Relaxed structures: Fm-3m Au(111) on P-3m1 PtS2(0001)

13 cells of Au(111) on 9 of PtS2(0001), with [4-1-3] along [11-20]; the film is strained by +1.8% and +1.8% in the plane and −2.4% along its normal. The learned potential PET-MAD placed the film on the substrate, for up to three pairs of terminations. DFT then relaxed up to 6 Å on each side of the interface, with the rest of the substrate held and the rest of the film rigid, and the same atoms of each slab alone.

The interface (Au65Pt45S90), relaxed in r2SCAN+rVV10:
200
Lattice="10.6684 0 0 -5.3342 9.2391 0 0 0 48" pbc="T T F"
S 1.774 1.02 6.689
S 5.33 1.02 6.689
S 8.886 1.02 6.689
S -0.004 4.1 6.689
S 3.552 4.1 6.689
S 7.108 4.1 6.689
S -1.782 7.179 6.689
S 1.774 7.179 6.689
S 5.33 7.179 6.689
Pt 1.774 3.072 7.926
Pt 5.33 3.072 7.926
Pt 8.886 3.072 7.926
Pt -0.004 6.152 7.926
Pt 3.552 6.152 7.926
Pt 7.108 6.152 7.926
Pt -1.782 9.232 7.926
Pt 1.774 9.232 7.926
Pt 5.33 9.232 7.926
S -0.004 2.048 9.139
S 3.552 2.048 9.139
S 7.108 2.048 9.139
S -1.782 5.128 9.139
S 1.774 5.128 9.139
S 5.33 5.128 9.139
S -3.56 8.208 9.139
S -0.004 8.208 9.139
S 3.552 8.208 9.139
S 1.778 1.027 11.772
S 5.334 1.027 11.772
S 8.89 1.027 11.772
S 0 4.106 11.772
S 3.556 4.106 11.772
S 7.112 4.106 11.772
S -1.778 7.186 11.772
S 1.778 7.186 11.772
S 5.334 7.186 11.772
Pt 0 0 12.997
Pt 3.556 0 12.997
Pt 7.112 0 12.997
Pt -1.778 3.08 12.997
Pt 1.778 3.08 12.997
Pt 5.334 3.08 12.997
Pt -3.556 6.159 12.997
Pt 0 6.159 12.997
Pt 3.556 6.159 12.997
S 0 2.053 14.222
S 3.556 2.053 14.222
S 7.112 2.053 14.222
S -1.778 5.133 14.222
S 1.778 5.133 14.222
S 5.334 5.133 14.222
S -3.556 8.213 14.222
S 0 8.213 14.222
S 3.556 8.213 14.222
S 1.778 1.027 16.866
S 5.334 1.027 16.866
S 8.89 1.027 16.866
S 0 4.106 16.866
S 3.556 4.106 16.866
S 7.112 4.106 16.866
S -1.778 7.186 16.866
S 1.778 7.186 16.866
S 5.334 7.186 16.866
Pt 0 0 18.091
Pt 3.556 0 18.091
Pt 7.112 0 18.091
Pt -1.778 3.08 18.091
Pt 1.778 3.08 18.091
Pt 5.334 3.08 18.091
Pt -3.556 6.159 18.091
Pt 0 6.159 18.091
Pt 3.556 6.159 18.091
S 0 2.053 19.316
S 3.556 2.053 19.316
S 7.112 2.053 19.316
S -1.778 5.133 19.316
S 1.778 5.133 19.316
S 5.334 5.133 19.316
S -3.556 8.213 19.316
S 0 8.213 19.316
S 3.556 8.213 19.316
S 1.778 1.027 21.959
S 5.334 1.027 21.959
S 8.89 1.027 21.959
S 0 4.106 21.959
S 3.556 4.106 21.959
S 7.112 4.106 21.959
S -1.778 7.186 21.959
S 1.778 7.186 21.959
S 5.334 7.186 21.959
Pt 0 0 23.184
Pt 3.556 0 23.184
Pt 7.112 0 23.184
Pt -1.778 3.08 23.184
Pt 1.778 3.08 23.184
Pt 5.334 3.08 23.184
Pt -3.556 6.159 23.184
Pt 0 6.159 23.184
Pt 3.556 6.159 23.184
S 0 2.053 24.409
S 3.556 2.053 24.409
S 7.112 2.053 24.409
S -1.778 5.133 24.409
S 1.778 5.133 24.409
S 5.334 5.133 24.409
S -3.556 8.213 24.409
S 0 8.213 24.409
S 3.556 8.213 24.409
S 1.774 1.034 27.022
S -1.754 7.188 27.027
S 5.34 7.168 27.024
S 5.348 1.044 27.066
S 8.879 1.019 27.066
S 0.002 4.102 27.066
S 3.568 4.101 27.065
S 7.134 4.09 27.068
S 1.788 7.187 27.068
Pt 3.559 0.007 28.25
Pt 5.34 9.226 28.248
Pt 7.116 0.003 28.304
Pt -1.771 3.07 28.304
Pt 1.781 3.075 28.275
Pt 5.351 3.08 28.305
Pt -3.537 6.158 28.252
Pt 0.01 6.163 28.279
Pt 3.572 6.152 28.279
S -0.004 2.006 29.526
S 3.51 2.036 29.531
S 5.387 5.141 29.531
S -1.757 5.187 29.534
S -3.546 8.213 29.474
S -0.021 8.247 29.53
S 3.608 8.172 29.534
S 7.121 2.051 29.564
S 1.784 5.129 29.55
Au -3.523 8.225 31.935
Au -0.201 1.265 31.98
Au 2.722 1.806 31.979
Au 6.189 5.346 31.983
Au -1.538 6.03 31.981
Au 4.247 7.608 31.982
Au -0.542 8.83 31.98
Au 7.609 0.463 32.108
Au 5.529 2.474 32.104
Au 8.318 3.273 32.108
Au 0.572 4.028 32.082
Au 3.41 4.633 32.091
Au 1.46 6.779 32.089
Au 3.071 0.123 34.267
Au 1.073 2.281 34.316
Au 4.678 5.931 34.319
Au -3.144 6.572 34.273
Au -0.275 7.22 34.318
Au 5.539 8.739 34.269
Au 5.907 0.825 34.364
Au 8.848 1.603 34.367
Au 3.887 2.996 34.36
Au 6.713 3.764 34.368
Au -1.056 4.429 34.362
Au 1.828 5.139 34.389
Au 2.647 8.001 34.359
Au 1.427 0.647 36.628
Au 4.299 1.358 36.628
Au 7.171 2.068 36.628
Au -0.625 2.779 36.628
Au 2.247 3.49 36.628
Au 5.12 4.2 36.628
Au -2.676 4.911 36.628
Au 0.196 5.622 36.628
Au 3.068 6.333 36.628
Au 5.94 7.043 36.628
Au -1.856 7.754 36.628
Au 1.016 8.465 36.628
Au 3.889 9.175 36.628
Au 7.586 0.408 38.936
Au -0.21 1.119 38.936
Au 2.662 1.83 38.936
Au 5.534 2.541 38.936
Au 8.407 3.251 38.936
Au 0.611 3.962 38.936
Au 3.483 4.673 38.936
Au 6.355 5.383 38.936
Au -1.441 6.094 38.936
Au 1.431 6.805 38.936
Au 4.303 7.515 38.936
Au -3.493 8.226 38.936
Au -0.621 8.937 38.936
Au 3.073 0.173 41.297
Au 5.945 0.883 41.297
Au 8.817 1.594 41.297
Au 1.021 2.305 41.297
Au 3.894 3.015 41.297
Au 6.766 3.726 41.297
Au -1.03 4.437 41.297
Au 1.842 5.148 41.297
Au 4.714 5.858 41.297
Au -3.082 6.569 41.297
Au -0.21 7.28 41.297
Au 2.663 7.99 41.297
Au 5.535 8.701 41.297

The strained slab of Fm-3m Au(111) alone (Au65), relaxed in r2SCAN+rVV10:
65
Lattice="10.6684 0 0 -5.3342 9.2391 0 0 0 22.4" pbc="T T F"
Au 7.568 0.422 6.579
Au -0.228 1.132 6.58
Au 2.647 1.841 6.58
Au 5.52 2.553 6.58
Au 8.392 3.266 6.579
Au 0.596 3.975 6.58
Au 3.466 4.686 6.579
Au 6.337 5.396 6.579
Au -1.459 6.108 6.579
Au 1.413 6.818 6.579
Au 4.286 7.529 6.579
Au -3.51 8.238 6.579
Au -0.638 8.949 6.578
Au 3.053 0.176 8.906
Au 5.924 0.887 8.906
Au 8.797 1.599 8.905
Au 1.002 2.309 8.905
Au 3.874 3.02 8.905
Au 6.747 3.73 8.905
Au -1.05 4.442 8.905
Au 1.822 5.153 8.906
Au 4.694 5.863 8.906
Au -3.102 6.572 8.906
Au -0.23 7.284 8.905
Au 2.643 7.995 8.905
Au 5.515 8.706 8.906
Au 1.413 0.653 11.2
Au 4.285 1.364 11.2
Au 7.158 2.075 11.2
Au -0.638 2.785 11.2
Au 2.234 3.496 11.2
Au 5.106 4.207 11.2
Au -2.69 4.917 11.2
Au 0.182 5.628 11.2
Au 3.054 6.339 11.2
Au 5.927 7.05 11.2
Au -1.869 7.76 11.2
Au 1.003 8.471 11.2
Au 3.875 9.182 11.2
Au 7.572 0.415 13.508
Au -0.224 1.125 13.508
Au 2.648 1.836 13.508
Au 5.521 2.547 13.508
Au 8.393 3.257 13.508
Au 0.597 3.968 13.508
Au 3.469 4.679 13.508
Au 6.341 5.389 13.508
Au -1.455 6.1 13.508
Au 1.417 6.811 13.508
Au 4.29 7.522 13.508
Au -3.506 8.232 13.508
Au -0.634 8.943 13.508
Au 3.059 0.179 15.868
Au 5.931 0.89 15.868
Au 8.804 1.6 15.868
Au 1.008 2.311 15.868
Au 3.88 3.022 15.868
Au 6.752 3.732 15.868
Au -1.044 4.443 15.868
Au 1.828 5.154 15.868
Au 4.7 5.864 15.868
Au -3.096 6.575 15.868
Au -0.223 7.286 15.868
Au 2.649 7.997 15.868
Au 5.521 8.707 15.868
